Relaxed structures from a DFT study of SiH3(NMe2) adsorbed on Mo(110), with half a layer of O in threefold hollows (2×1)

They can include metastable forms and reference structures, such as a clean host or a free molecule. Learned potentials proposed many of the starting structures, and made any amorphous part.

A slab (C2H9Mo64NO8Si), relaxed in r2SCAN+rVV10 with the first 32 atoms held:
85
Lattice="10.8912 0 0 -3.6304 10.2683 0 0 0 29" pbc="T T F"
Mo 0.908 1.284 5
Mo 3.63 1.284 5
Mo 6.353 1.284 5
Mo 9.076 1.284 5
Mo 0 3.851 5
Mo 2.723 3.851 5
Mo 5.446 3.851 5
Mo 8.168 3.851 5
Mo -0.908 6.418 5
Mo 1.815 6.418 5
Mo 4.538 6.418 5
Mo 7.261 6.418 5
Mo -1.815 8.985 5
Mo 0.908 8.985 5
Mo 3.63 8.985 5
Mo 6.353 8.985 5
Mo 0 0 7.223
Mo 2.723 0 7.223
Mo 5.446 0 7.223
Mo 8.168 0 7.223
Mo -0.908 2.567 7.223
Mo 1.815 2.567 7.223
Mo 4.538 2.567 7.223
Mo 7.261 2.567 7.223
Mo -1.815 5.134 7.223
Mo 0.908 5.134 7.223
Mo 3.63 5.134 7.223
Mo 6.353 5.134 7.223
Mo -2.723 7.701 7.223
Mo 0 7.701 7.223
Mo 2.723 7.701 7.223
Mo 5.446 7.701 7.223
Mo 3.611 1.299 9.43
Mo 9.059 1.297 9.431
Mo 2.703 3.865 9.429
Mo 8.157 3.864 9.433
Mo 1.796 6.433 9.427
Mo 7.252 6.426 9.438
Mo 0.89 9.008 9.426
Mo 6.33 9.002 9.424
Mo 0.899 1.291 9.487
Mo 6.348 1.29 9.481
Mo -0.016 3.869 9.492
Mo 5.439 3.856 9.482
Mo -0.902 6.43 9.48
Mo 4.534 6.426 9.48
Mo -1.822 8.995 9.48
Mo 3.623 8.993 9.484
Mo 5.333 0.08 11.631
Mo 10.779 0.077 11.636
Mo 4.42 2.646 11.628
Mo 9.869 2.654 11.639
Mo 3.506 5.223 11.627
Mo 2.617 7.779 11.628
Mo 8.057 7.804 11.601
Mo 1.829 2.535 11.698
Mo 7.268 2.528 11.687
Mo 0.918 5.106 11.697
Mo 6.342 5.105 11.673
Mo 8.958 5.168 11.709
Mo 0.011 7.661 11.687
Mo 5.458 7.673 11.693
Mo -0.892 10.237 11.7
Mo 4.556 10.237 11.7
O 1.296 0.908 12.817
O 6.745 0.904 12.817
O 0.413 3.473 12.826
O 5.846 3.468 12.814
O 4.941 6.042 12.816
O -1.415 8.606 12.809
O 4.024 8.613 12.816
O -0.441 6.069 12.86
H 7.976 5.33 13.312
H -1.1 4.321 14.82
Si 8.54 5.094 14.808
H 6.568 2.367 15.076
H 5.276 4.518 15.218
H -2.277 6.509 15.226
H 8.292 2.396 15.479
N 7.329 4.259 15.64
C 7.316 2.807 15.743
H 6.101 5.956 15.835
C 6.038 4.87 15.921
H 7.085 2.51 16.771
H 5.72 4.622 16.939

A slab (C2H9Mo64NO8Si), relaxed in r2SCAN+rVV10 with the first 32 atoms held:
85
Lattice="10.8912 0 0 -3.6304 10.2683 0 0 0 29" pbc="T T F"
Mo 0.908 1.284 5
Mo 3.63 1.284 5
Mo 6.353 1.284 5
Mo 9.076 1.284 5
Mo 0 3.851 5
Mo 2.723 3.851 5
Mo 5.446 3.851 5
Mo 8.168 3.851 5
Mo -0.908 6.418 5
Mo 1.815 6.418 5
Mo 4.538 6.418 5
Mo 7.261 6.418 5
Mo -1.815 8.985 5
Mo 0.908 8.985 5
Mo 3.63 8.985 5
Mo 6.353 8.985 5
Mo 0 0 7.223
Mo 2.723 0 7.223
Mo 5.446 0 7.223
Mo 8.168 0 7.223
Mo -0.908 2.567 7.223
Mo 1.815 2.567 7.223
Mo 4.538 2.567 7.223
Mo 7.261 2.567 7.223
Mo -1.815 5.134 7.223
Mo 0.908 5.134 7.223
Mo 3.63 5.134 7.223
Mo 6.353 5.134 7.223
Mo -2.723 7.701 7.223
Mo 0 7.701 7.223
Mo 2.723 7.701 7.223
Mo 5.446 7.701 7.223
Mo 3.611 1.298 9.429
Mo 9.059 1.298 9.431
Mo 2.705 3.865 9.43
Mo 8.157 3.864 9.435
Mo 1.797 6.432 9.427
Mo 7.251 6.427 9.437
Mo 0.891 9.007 9.426
Mo 6.33 9.003 9.423
Mo 0.9 1.292 9.487
Mo 6.349 1.291 9.481
Mo -0.015 3.869 9.493
Mo 5.439 3.856 9.482
Mo -0.902 6.43 9.48
Mo 4.534 6.425 9.481
Mo -1.822 8.995 9.478
Mo 3.623 8.993 9.484
Mo 5.334 0.08 11.631
Mo 10.78 0.079 11.636
Mo 4.422 2.644 11.629
Mo 9.872 2.651 11.641
Mo 3.51 5.223 11.63
Mo 2.618 7.779 11.629
Mo 8.058 7.806 11.598
Mo 1.829 2.534 11.699
Mo 7.269 2.528 11.69
Mo 0.922 5.105 11.696
Mo 6.348 5.107 11.678
Mo 8.96 5.174 11.702
Mo 0.013 7.661 11.685
Mo 5.461 7.674 11.693
Mo -0.891 10.239 11.696
Mo 4.557 10.237 11.699
O 1.299 0.906 12.821
O 6.747 0.905 12.815
O 0.409 3.475 12.828
O 5.841 3.465 12.81
O 4.946 6.046 12.818
O -1.412 8.608 12.81
O 4.027 8.613 12.817
O -0.442 6.061 12.853
H 7.931 5.355 13.311
Si 8.371 5.228 14.85
H -1.397 4.281 14.963
H -0.556 8.02 15.032
H -3.009 8.581 14.97
H 7.065 4.73 15.335
N -2.153 6.731 15.518
H 6.723 7.343 15.497
H -0.08 6.407 15.586
C -0.798 7.214 15.732
C 7.718 7.757 15.675
H 7.747 8.166 16.69
H -0.701 7.596 16.754

A slab (C2H9Mo64NO8Si), relaxed in r2SCAN+rVV10 with the first 32 atoms held:
85
Lattice="10.8912 0 0 -3.6304 10.2683 0 0 0 29" pbc="T T F"
Mo 0.908 1.284 5
Mo 3.63 1.284 5
Mo 6.353 1.284 5
Mo 9.076 1.284 5
Mo 0 3.851 5
Mo 2.723 3.851 5
Mo 5.446 3.851 5
Mo 8.168 3.851 5
Mo -0.908 6.418 5
Mo 1.815 6.418 5
Mo 4.538 6.418 5
Mo 7.261 6.418 5
Mo -1.815 8.985 5
Mo 0.908 8.985 5
Mo 3.63 8.985 5
Mo 6.353 8.985 5
Mo 0 0 7.223
Mo 2.723 0 7.223
Mo 5.446 0 7.223
Mo 8.168 0 7.223
Mo -0.908 2.567 7.223
Mo 1.815 2.567 7.223
Mo 4.538 2.567 7.223
Mo 7.261 2.567 7.223
Mo -1.815 5.134 7.223
Mo 0.908 5.134 7.223
Mo 3.63 5.134 7.223
Mo 6.353 5.134 7.223
Mo -2.723 7.701 7.223
Mo 0 7.701 7.223
Mo 2.723 7.701 7.223
Mo 5.446 7.701 7.223
Mo 3.611 1.295 9.429
Mo 9.055 1.307 9.411
Mo 8.143 3.869 9.423
Mo 7.242 6.433 9.417
Mo 0.898 8.992 9.438
Mo 6.339 9.008 9.414
Mo 0.904 1.292 9.475
Mo 6.34 1.292 9.481
Mo -0.003 3.859 9.474
Mo 2.712 3.87 9.45
Mo 5.422 3.872 9.495
Mo -0.914 6.424 9.479
Mo 1.822 6.422 9.461
Mo 4.525 6.432 9.505
Mo -1.82 8.992 9.48
Mo 3.628 8.998 9.474
Mo 5.332 0.073 11.63
Mo 10.782 0.087 11.611
Mo 4.414 2.643 11.631
Mo 9.849 2.628 11.603
Mo 8.938 5.225 11.624
Mo 8.059 7.778 11.619
Mo 1.816 2.519 11.687
Mo 7.26 2.538 11.688
Mo 0.887 5.079 11.662
Mo 6.36 5.11 11.677
Mo -0.005 7.66 11.686
Mo 2.585 7.739 11.696
Mo 5.47 7.685 11.658
Mo -0.888 10.228 11.702
Mo 4.55 10.25 11.663
Mo 3.484 5.142 11.834
O 1.297 0.899 12.814
O 6.738 0.909 12.805
O 0.347 3.442 12.779
O 5.846 3.48 12.818
O -0.5 6.024 12.818
O 5.036 6.118 12.843
O -1.425 8.603 12.816
O 4.113 8.667 12.796
H 2.011 7.45 13.622
N 3.052 5.073 14.448
H 0.95 4.755 14.619
H 1.933 3.289 14.668
H 5.149 5.052 14.79
Si 2.834 6.806 14.75
H 4.349 3.482 14.928
C 1.885 4.332 14.982
H 4.11 7.482 15.003
C 4.255 4.548 15.141
H 1.907 6.955 15.905
H 1.888 4.372 16.078
H 4.155 4.679 16.226

A slab (C2H9Mo64NO8Si), relaxed in r2SCAN+rVV10 with the first 32 atoms held:
85
Lattice="10.8912 0 0 -3.6304 10.2683 0 0 0 29" pbc="T T F"
Mo 0.908 1.284 5
Mo 3.63 1.284 5
Mo 6.353 1.284 5
Mo 9.076 1.284 5
Mo 0 3.851 5
Mo 2.723 3.851 5
Mo 5.446 3.851 5
Mo 8.168 3.851 5
Mo -0.908 6.418 5
Mo 1.815 6.418 5
Mo 4.538 6.418 5
Mo 7.261 6.418 5
Mo -1.815 8.985 5
Mo 0.908 8.985 5
Mo 3.63 8.985 5
Mo 6.353 8.985 5
Mo 0 0 7.223
Mo 2.723 0 7.223
Mo 5.446 0 7.223
Mo 8.168 0 7.223
Mo -0.908 2.567 7.223
Mo 1.815 2.567 7.223
Mo 4.538 2.567 7.223
Mo 7.261 2.567 7.223
Mo -1.815 5.134 7.223
Mo 0.908 5.134 7.223
Mo 3.63 5.134 7.223
Mo 6.353 5.134 7.223
Mo -2.723 7.701 7.223
Mo 0 7.701 7.223
Mo 2.723 7.701 7.223
Mo 5.446 7.701 7.223
Mo 3.624 1.311 9.41
Mo 9.074 1.286 9.442
Mo 2.701 3.874 9.411
Mo 8.156 3.861 9.431
Mo 1.784 6.445 9.433
Mo 7.246 6.418 9.427
Mo 0.885 9 9.421
Mo 0.899 1.292 9.479
Mo 6.35 1.29 9.479
Mo -0.008 3.861 9.481
Mo 5.442 3.855 9.475
Mo -0.921 6.438 9.495
Mo 4.521 6.422 9.469
Mo -1.814 9.009 9.489
Mo 3.627 8.989 9.479
Mo 6.347 9 9.464
Mo 5.327 0.084 11.63
Mo 1.846 2.569 11.649
Mo 9.883 2.62 11.629
Mo 4.444 2.664 11.611
Mo 3.51 5.23 11.607
Mo 8.964 5.203 11.649
Mo 2.581 7.798 11.621
Mo -0.886 10.244 11.631
Mo 7.293 2.524 11.7
Mo 0.901 5.12 11.692
Mo 6.355 5.074 11.687
Mo -0.012 7.686 11.731
Mo 5.453 7.663 11.7
Mo 8.023 7.696 11.656
Mo 4.531 10.224 11.688
Mo 10.75 0.057 11.765
O 6.757 0.899 12.824
O 1.482 0.983 12.803
O 0.423 3.479 12.8
O 5.848 3.457 12.814
O 4.911 5.983 12.812
O -0.517 6.056 12.843
O 4.011 8.581 12.811
H 6.862 7.66 13.015
O -1.46 8.679 13.071
N 7.126 9.915 14.377
Si -2.162 9.135 14.524
H 0.588 1.642 14.636
H 9.72 1.449 14.736
H 6.01 8.107 14.651
H 5.083 9.6 14.811
C -0.207 1 14.992
C 6.043 9.128 15.021
H -1.23 10.056 15.206
H -2.364 7.876 15.274
H -0.151 0.923 16.085
H 6.189 9.102 16.107

A slab (C2H9Mo64NO8Si), relaxed in r2SCAN+rVV10 with the first 32 atoms held:
85
Lattice="10.8912 0 0 -3.6304 10.2683 0 0 0 29" pbc="T T F"
Mo 0.908 1.284 5
Mo 3.63 1.284 5
Mo 6.353 1.284 5
Mo 9.076 1.284 5
Mo 0 3.851 5
Mo 2.723 3.851 5
Mo 5.446 3.851 5
Mo 8.168 3.851 5
Mo -0.908 6.418 5
Mo 1.815 6.418 5
Mo 4.538 6.418 5
Mo 7.261 6.418 5
Mo -1.815 8.985 5
Mo 0.908 8.985 5
Mo 3.63 8.985 5
Mo 6.353 8.985 5
Mo 0 0 7.223
Mo 2.723 0 7.223
Mo 5.446 0 7.223
Mo 8.168 0 7.223
Mo -0.908 2.567 7.223
Mo 1.815 2.567 7.223
Mo 4.538 2.567 7.223
Mo 7.261 2.567 7.223
Mo -1.815 5.134 7.223
Mo 0.908 5.134 7.223
Mo 3.63 5.134 7.223
Mo 6.353 5.134 7.223
Mo -2.723 7.701 7.223
Mo 0 7.701 7.223
Mo 2.723 7.701 7.223
Mo 5.446 7.701 7.223
Mo 3.61 1.293 9.42
Mo 9.056 1.301 9.435
Mo 2.719 3.873 9.446
Mo 8.152 3.865 9.429
Mo 1.809 6.426 9.428
Mo 7.242 6.438 9.429
Mo 0.893 9.003 9.43
Mo 6.336 9.01 9.418
Mo 0.907 1.291 9.484
Mo 6.343 1.292 9.485
Mo -0.01 3.857 9.481
Mo 5.433 3.869 9.487
Mo -0.911 6.42 9.476
Mo 4.533 6.425 9.501
Mo -1.82 8.995 9.48
Mo 3.623 8.994 9.478
Mo 5.327 0.094 11.637
Mo 10.784 0.069 11.641
Mo 4.427 2.627 11.611
Mo 9.855 2.649 11.629
Mo 2.624 7.762 11.616
Mo 8.052 7.821 11.624
Mo 1.819 2.513 11.68
Mo 7.261 2.552 11.701
Mo 0.9 5.085 11.662
Mo 6.35 5.098 11.676
Mo 3.426 5.189 11.741
Mo 8.953 5.208 11.652
Mo 0.019 7.666 11.678
Mo 5.445 7.723 11.661
Mo -0.891 10.227 11.691
Mo 4.543 10.248 11.696
O 1.297 0.899 12.818
O 6.754 0.919 12.819
O 0.401 3.457 12.815
O 5.819 3.472 12.838
O -0.46 6.025 12.81
H 7.779 6.121 12.762
O -1.375 8.608 12.824
O 4.034 8.617 12.821
O 5.162 6.126 13.062
N 3.145 4.95 14.35
H 2.252 3.04 14.498
H 4.036 3.029 14.509
H 1.909 6.672 14.534
H 1.05 5.125 14.591
Si 4.651 5.828 14.602
C 3.147 3.558 14.851
C 1.956 5.646 14.901
H 5.639 4.994 15.314
H 4.377 7.109 15.28
H 3.134 3.544 15.948
H 1.991 5.662 15.997

A slab (C2H9Mo64NO8Si), relaxed in r2SCAN+rVV10 with the first 32 atoms held:
85
Lattice="10.8912 0 0 -3.6304 10.2683 0 0 0 29" pbc="T T F"
Mo 0.908 1.284 5
Mo 3.63 1.284 5
Mo 6.353 1.284 5
Mo 9.076 1.284 5
Mo 0 3.851 5
Mo 2.723 3.851 5
Mo 5.446 3.851 5
Mo 8.168 3.851 5
Mo -0.908 6.418 5
Mo 1.815 6.418 5
Mo 4.538 6.418 5
Mo 7.261 6.418 5
Mo -1.815 8.985 5
Mo 0.908 8.985 5
Mo 3.63 8.985 5
Mo 6.353 8.985 5
Mo 0 0 7.223
Mo 2.723 0 7.223
Mo 5.446 0 7.223
Mo 8.168 0 7.223
Mo -0.908 2.567 7.223
Mo 1.815 2.567 7.223
Mo 4.538 2.567 7.223
Mo 7.261 2.567 7.223
Mo -1.815 5.134 7.223
Mo 0.908 5.134 7.223
Mo 3.63 5.134 7.223
Mo 6.353 5.134 7.223
Mo -2.723 7.701 7.223
Mo 0 7.701 7.223
Mo 2.723 7.701 7.223
Mo 5.446 7.701 7.223
Mo 3.615 1.297 9.436
Mo 9.059 1.295 9.423
Mo 2.707 3.864 9.443
Mo 8.149 3.866 9.425
Mo 1.795 6.433 9.423
Mo 7.239 6.437 9.429
Mo 0.895 9.001 9.437
Mo 6.338 9.003 9.422
Mo 0.904 1.289 9.477
Mo 6.346 1.291 9.484
Mo -0.011 3.859 9.476
Mo 5.441 3.86 9.489
Mo -0.912 6.425 9.478
Mo 4.536 6.425 9.493
Mo -1.822 8.993 9.487
Mo 3.624 8.989 9.481
Mo 5.331 0.1 11.637
Mo 10.787 0.101 11.622
Mo 9.876 2.654 11.623
Mo 3.467 5.25 11.636
Mo 8.95 5.226 11.619
Mo 2.625 7.763 11.638
Mo 8.052 7.785 11.643
Mo 1.799 2.525 11.695
Mo 7.275 2.541 11.684
Mo 4.444 2.623 11.655
Mo 0.911 5.115 11.692
Mo 6.378 5.107 11.694
Mo 0.009 7.678 11.69
Mo 5.45 7.67 11.673
Mo -0.889 10.241 11.703
Mo 4.561 10.229 11.694
H 3.221 3.566 12.747
O 1.299 0.888 12.831
O 6.778 0.912 12.811
O 0.384 3.484 12.821
O 5.891 3.473 12.826
O -0.517 6.046 12.813
O -1.418 8.612 12.819
O 4.041 8.607 12.817
O 5.013 6.016 13.046
H 8.365 4.245 14.709
Si 5.24 5.867 14.723
H -2.251 6.745 14.671
H 4.468 4.675 15.125
N 6.874 5.68 15.133
H 7.248 7.755 15.094
H 6.814 3.582 15.245
C 7.762 6.818 15.322
H 4.725 7.142 15.261
C 7.516 4.402 15.39
H 7.901 4.366 16.415
H 8.116 6.867 16.359

A slab (C2H9Mo64NO8Si), relaxed in rev-vdW-DF2 with the first 32 atoms held:
85
Lattice="10.9054 0 0 -3.6351 10.2817 0 0 0 29.0377" pbc="T T F"
Mo 0.909 1.286 5.007
Mo 3.635 1.286 5.007
Mo 6.361 1.286 5.007
Mo 9.088 1.286 5.007
Mo 0 3.856 5.007
Mo 2.727 3.856 5.007
Mo 5.453 3.856 5.007
Mo 8.179 3.856 5.007
Mo -0.909 6.426 5.007
Mo 1.817 6.426 5.007
Mo 4.544 6.426 5.007
Mo 7.27 6.426 5.007
Mo -1.817 8.997 5.007
Mo 0.909 8.997 5.007
Mo 3.635 8.997 5.007
Mo 6.361 8.997 5.007
Mo 0 0 7.232
Mo 2.727 0 7.232
Mo 5.453 0 7.232
Mo 8.179 0 7.232
Mo -0.909 2.57 7.232
Mo 1.817 2.57 7.232
Mo 4.544 2.57 7.232
Mo 7.27 2.57 7.232
Mo -1.817 5.141 7.232
Mo 0.909 5.141 7.232
Mo 3.635 5.141 7.232
Mo 6.361 5.141 7.232
Mo -2.727 7.711 7.232
Mo 0 7.711 7.232
Mo 2.727 7.711 7.232
Mo 5.453 7.711 7.232
Mo 3.614 1.301 9.441
Mo 9.069 1.299 9.442
Mo 2.705 3.87 9.44
Mo 8.166 3.87 9.443
Mo 1.797 6.443 9.438
Mo 7.261 6.435 9.449
Mo 0.89 9.021 9.437
Mo 6.338 9.015 9.435
Mo 0.899 1.293 9.5
Mo 6.356 1.292 9.493
Mo -0.016 3.874 9.504
Mo 5.445 3.861 9.493
Mo -0.905 6.438 9.491
Mo 4.539 6.434 9.493
Mo -1.825 9.007 9.491
Mo 3.627 9.004 9.497
Mo 5.336 0.086 11.647
Mo 4.423 2.655 11.644
Mo 3.507 5.234 11.644
Mo 2.616 7.797 11.643
Mo 8.065 7.819 11.617
Mo 10.79 0.083 11.653
Mo 1.824 2.544 11.708
Mo 7.269 2.538 11.697
Mo 9.879 2.663 11.653
Mo 0.911 5.118 11.707
Mo 6.341 5.116 11.683
Mo 8.965 5.178 11.724
Mo 0.003 7.677 11.697
Mo 5.459 7.688 11.704
Mo -0.901 10.256 11.71
Mo 4.554 10.256 11.71
O 1.302 0.912 12.842
O 6.759 0.909 12.842
O 5.856 3.477 12.839
O 4.947 6.053 12.839
O -1.414 8.62 12.834
O 4.035 8.626 12.841
O 0.418 3.48 12.851
O -0.439 6.08 12.883
H 8.006 5.284 13.355
H -1.051 4.325 14.885
Si 8.602 5.112 14.858
H 6.627 2.386 15.184
H -2.228 6.544 15.244
H 5.322 4.563 15.314
H 8.358 2.425 15.614
N 7.388 4.297 15.732
C 7.371 2.843 15.858
H 6.173 6.017 15.898
C 6.101 4.926 16.008
H 7.124 2.56 16.896
H 5.786 4.7 17.041

A slab (C2H9Mo64NO8Si), relaxed in vdW-DF2 with the first 32 atoms held:
85
Lattice="11.1831 0 0 -3.7277 10.5435 0 0 0 29.7772" pbc="T T F"
Mo 0.932 1.318 5.134
Mo 3.727 1.318 5.134
Mo 6.523 1.318 5.134
Mo 9.319 1.318 5.134
Mo 0 3.954 5.134
Mo 2.796 3.954 5.134
Mo 5.592 3.954 5.134
Mo 8.387 3.954 5.134
Mo -0.932 6.59 5.134
Mo 1.864 6.59 5.134
Mo 4.66 6.59 5.134
Mo 7.456 6.59 5.134
Mo -1.864 9.226 5.134
Mo 0.932 9.226 5.134
Mo 3.727 9.226 5.134
Mo 6.523 9.226 5.134
Mo 0 0 7.417
Mo 2.796 0 7.417
Mo 5.592 0 7.417
Mo 8.387 0 7.417
Mo -0.932 2.636 7.417
Mo 1.864 2.636 7.417
Mo 4.66 2.636 7.417
Mo 7.456 2.636 7.417
Mo -1.864 5.272 7.417
Mo 0.932 5.272 7.417
Mo 3.727 5.272 7.417
Mo 6.523 5.272 7.417
Mo -2.796 7.907 7.417
Mo 0 7.907 7.417
Mo 2.796 7.907 7.417
Mo 5.592 7.907 7.417
Mo 0.925 1.326 9.743
Mo 3.706 1.336 9.685
Mo 6.523 1.326 9.738
Mo 9.3 1.332 9.681
Mo -0.013 3.973 9.746
Mo 2.774 3.97 9.682
Mo 5.587 3.961 9.737
Mo 8.373 3.973 9.686
Mo -0.927 6.602 9.737
Mo 1.844 6.607 9.679
Mo 4.658 6.598 9.736
Mo 7.448 6.601 9.689
Mo -1.867 9.238 9.735
Mo 3.723 9.233 9.74
Mo 6.5 9.243 9.678
Mo 0.913 9.253 9.676
Mo 5.456 0.083 11.946
Mo 4.516 2.718 11.945
Mo 10.113 2.723 11.943
Mo 3.579 5.359 11.944
Mo 2.668 7.994 11.939
Mo 8.256 8.005 11.922
Mo 11.049 0.078 11.951
Mo 1.887 2.594 12.016
Mo 7.471 2.585 11.997
Mo 0.956 5.233 12.007
Mo 6.519 5.226 11.979
Mo 9.164 5.31 12.028
Mo 0.027 7.863 11.998
Mo 5.62 7.866 12.01
Mo -0.904 10.503 12.016
Mo 4.689 10.501 12.014
O 1.329 0.919 13.14
O 6.928 0.919 13.14
O 0.412 3.556 13.145
O 6.005 3.554 13.137
O 5.073 6.189 13.136
O -1.455 8.826 13.13
O 4.136 8.829 13.138
O -0.447 6.231 13.165
H 8.465 5.181 13.905
Si 8.742 5.206 15.44
H 6.786 2.479 15.589
H -1.165 4.5 15.638
H 5.441 4.671 15.621
H 8.745 6.645 15.756
H 8.434 2.512 16.25
N 7.465 4.399 16.249
H 6.212 6.109 16.311
C 7.429 2.923 16.358
C 6.133 5.024 16.393
H 7.045 2.637 17.342
H 5.717 4.782 17.377

A slab (C2H9Mo64NO8Si), relaxed in rev-vdW-DF2 with the first 32 atoms held:
85
Lattice="10.9054 0 0 -3.6351 10.2817 0 0 0 29.0377" pbc="T T F"
Mo 0.909 1.286 5.007
Mo 3.635 1.286 5.007
Mo 6.361 1.286 5.007
Mo 9.088 1.286 5.007
Mo 0 3.856 5.007
Mo 2.727 3.856 5.007
Mo 5.453 3.856 5.007
Mo 8.179 3.856 5.007
Mo -0.909 6.426 5.007
Mo 1.817 6.426 5.007
Mo 4.544 6.426 5.007
Mo 7.27 6.426 5.007
Mo -1.817 8.997 5.007
Mo 0.909 8.997 5.007
Mo 3.635 8.997 5.007
Mo 6.361 8.997 5.007
Mo 0 0 7.232
Mo 2.727 0 7.232
Mo 5.453 0 7.232
Mo 8.179 0 7.232
Mo -0.909 2.57 7.232
Mo 1.817 2.57 7.232
Mo 4.544 2.57 7.232
Mo 7.27 2.57 7.232
Mo -1.817 5.141 7.232
Mo 0.909 5.141 7.232
Mo 3.635 5.141 7.232
Mo 6.361 5.141 7.232
Mo -2.727 7.711 7.232
Mo 0 7.711 7.232
Mo 2.727 7.711 7.232
Mo 5.453 7.711 7.232
Mo 3.613 1.296 9.43
Mo 9.066 1.304 9.446
Mo 8.159 3.871 9.439
Mo 1.811 6.435 9.438
Mo 7.251 6.448 9.44
Mo 0.892 9.015 9.441
Mo 6.343 9.023 9.429
Mo 0.906 1.292 9.496
Mo 6.35 1.294 9.497
Mo -0.012 3.862 9.493
Mo 2.72 3.88 9.457
Mo 5.44 3.873 9.496
Mo -0.913 6.429 9.488
Mo 4.537 6.431 9.514
Mo -1.822 9.007 9.491
Mo 3.627 9.006 9.49
Mo 4.427 2.642 11.624
Mo 9.866 2.661 11.645
Mo 2.624 7.779 11.631
Mo 8.059 7.84 11.639
Mo 5.331 0.1 11.652
Mo 10.793 0.08 11.657
Mo 1.814 2.523 11.692
Mo 7.261 2.562 11.712
Mo 0.897 5.098 11.674
Mo 6.348 5.114 11.686
Mo 8.967 5.218 11.662
Mo 0.011 7.681 11.688
Mo 5.445 7.737 11.672
Mo -0.901 10.246 11.701
Mo 4.541 10.269 11.705
Mo 3.43 5.202 11.763
O 1.304 0.903 12.843
O 6.765 0.924 12.844
O 0.407 3.465 12.841
O -0.461 6.036 12.833
H 7.783 6.13 12.774
O -1.374 8.623 12.848
O 4.043 8.633 12.844
O 5.831 3.481 12.861
O 5.168 6.141 13.083
N 3.138 4.992 14.405
H 2.221 3.083 14.562
H 4.015 3.053 14.564
H 1.034 5.198 14.643
Si 4.665 5.86 14.646
H 1.922 6.742 14.572
C 3.128 3.598 14.913
C 1.955 5.71 14.951
H 4.409 7.162 15.311
H 5.658 5.014 15.353
H 3.12 3.588 16.018
H 1.991 5.735 16.056

A slab (C2H9Mo64NO8Si), relaxed in vdW-DF2 with the first 32 atoms held:
85
Lattice="11.1831 0 0 -3.7277 10.5435 0 0 0 29.7772" pbc="T T F"
Mo 0.932 1.318 5.134
Mo 3.727 1.318 5.134
Mo 6.523 1.318 5.134
Mo 9.319 1.318 5.134
Mo 0 3.954 5.134
Mo 2.796 3.954 5.134
Mo 5.592 3.954 5.134
Mo 8.387 3.954 5.134
Mo -0.932 6.59 5.134
Mo 1.864 6.59 5.134
Mo 4.66 6.59 5.134
Mo 7.456 6.59 5.134
Mo -1.864 9.226 5.134
Mo 0.932 9.226 5.134
Mo 3.727 9.226 5.134
Mo 6.523 9.226 5.134
Mo 0 0 7.417
Mo 2.796 0 7.417
Mo 5.592 0 7.417
Mo 8.387 0 7.417
Mo -0.932 2.636 7.417
Mo 1.864 2.636 7.417
Mo 4.66 2.636 7.417
Mo 7.456 2.636 7.417
Mo -1.864 5.272 7.417
Mo 0.932 5.272 7.417
Mo 3.727 5.272 7.417
Mo 6.523 5.272 7.417
Mo -2.796 7.907 7.417
Mo 0 7.907 7.417
Mo 2.796 7.907 7.417
Mo 5.592 7.907 7.417
Mo 0.933 1.323 9.743
Mo 3.705 1.331 9.674
Mo 6.52 1.328 9.739
Mo 9.303 1.336 9.69
Mo -0.008 3.96 9.736
Mo 2.784 3.969 9.683
Mo 5.588 3.963 9.74
Mo 8.368 3.974 9.686
Mo -0.932 6.593 9.739
Mo 1.841 6.608 9.662
Mo 4.658 6.6 9.742
Mo 7.434 6.61 9.696
Mo -1.868 9.233 9.743
Mo 0.914 9.248 9.687
Mo 3.724 9.234 9.732
Mo 6.505 9.249 9.673
Mo 5.45 0.107 11.947
Mo 4.534 2.713 11.934
Mo 10.117 2.749 11.947
Mo 3.564 5.402 11.908
Mo 2.674 7.976 11.937
Mo 11.061 0.056 11.96
Mo 1.896 2.577 12.009
Mo 7.478 2.612 12.014
Mo 0.968 5.229 11.988
Mo 6.518 5.239 12.02
Mo 9.203 5.331 11.971
Mo 0.025 7.865 11.995
Mo 5.581 7.891 11.987
Mo 8.229 8.029 11.961
Mo -0.902 10.495 12.012
Mo 4.686 10.514 12.01
O 1.324 0.915 13.14
O 6.945 0.934 13.133
O 0.438 3.552 13.138
O -0.462 6.177 13.137
H 7.98 6.231 13.1
O -1.41 8.83 13.15
O 4.131 8.845 13.139
O 5.984 3.539 13.158
O 5.121 6.173 13.403
Si 4.971 6.055 15.122
H 3.106 3.042 15.188
H 1.557 5.075 15.286
H 4.812 3.27 15.614
N 3.667 5.055 15.609
H 6.252 5.486 15.575
H 4.718 7.434 15.57
H 2.263 6.645 15.713
C 3.797 3.601 15.833
C 2.312 5.572 15.904
H 3.559 3.353 16.874
H 2.058 5.396 16.956
